Tetragonal KMnF2Cl2 from first principles

This crystal was derived from KTiF2Cl2 (P4/mmm; itself a constructed crystal) by replacing Ti by Mn.

The geometry is from r2SCAN (VASP, 520 eV cutoff) under symmetry constraints. Values from PBEsol (Quantum ESPRESSO) and the machine-learned potential MACE-MPA-0 follow a separate relaxation.

Computing times, on virtual CPUs of a shared AMD EPYC server
Method | k-points | One run
r2SCAN (VASP) | 10×10×5 | not given
r2SCAN (GPAW) | 10×10×5 | 5.8 min on 8 CPUs
PBEsol (Quantum ESPRESSO) | 10×10×5 | not given
HSE06 (VASP) | 6×6×3 | not given
MACE-MPA-0 | n/a | under 1 s on 1 CPU
PBEsol+DMFT (w2dynamics) | 10×10×6 | not given
One run is the wall time to compute the 6-atom cell from scratch, at fixed geometry with those k-points, plus any analysis of its bands, orbitals and charges, which differs between methods. DMFT's k-points and times are for primitive cells, which can have fewer atoms, and one run covers its bands and all the iterations of its loop.

A machine-learned potential finds that this structure, once disturbed, distorts and gains at least 10 meV per atom. r2SCAN tends to overstate a metal's moments. The formation energy's elemental references include antiferromagnetic fcc Mn. Bulk KMnF2Cl2 was computed with parallel spins. At its relaxed geometry under PBEsol, one antiparallel start ends about 270 meV per magnetic atom higher, and no other order was tried.

data_KMnF2Cl2
_symmetry_space_group_name_H-M 'P4/mmm'
_symmetry_Int_Tables_number 123
_cell_length_a 3.89
_cell_length_b 3.89
_cell_length_c 7.963
_cell_angle_alpha 90
_cell_angle_beta 90
_cell_angle_gamma 90
loop_
_atom_site_label
_atom_site_fract_x
_atom_site_fract_y
_atom_site_fract_z
F1 0 0.5 0.5
Cl1 0.5 0.5 0.2051
K1 0 0 0
Mn1 0.5 0.5 0.5

At 0 K, MACE-MPA-0 finds it unstable, with imaginary vibration in a supercell of 24 atoms (down to 307i cm⁻¹).

Method | Formation energy (eV/atom) | Spin moment per atom (μB) | Volume per atom (Å³) | Bulk modulus (GPa)
r2SCAN | −2.329 | 0.67 | 20.08 | n/a
PBEsol | −1.998 | 0.67 | 19.64 | n/a
MACE-MPA-0 | n/a | n/a | 21.92 | 39

It has no band gap in r2SCAN, and the states at the Fermi level are mainly Mn d. Dynamical mean-field theory (PBEsol+DMFT in w2dynamics; U = 6.8 eV and J = 0.76 eV on Mn d; a static U of 4 eV on Cl p and 12 eV on F p) describes the paramagnet at 600 K. Such results depend on U and J, and some true Mott insulators stay metals. The paramagnet is a bad metal, in which d electrons of Mn scatter too strongly to form quasiparticles, so it has no mass enhancement. It has unscreened d moments of up to 4.1 μB.